Relaxed crystal structures

Zr3ON (C2/m), relaxed in r2SCAN:
{"group": "C2/m", "cell": {"a": 5.617, "b": 9.731, "c": 5.623, "beta": 110.13}, "sites": [["Zr", "4i", 0.2422, 0, 0.2471], ["Zr", "8j", 0.2467, 0.329, 0.242], ["N", "4g", 0, 0.1636, 0], ["O", "4h", 0, 0.3355, 0.5]]}
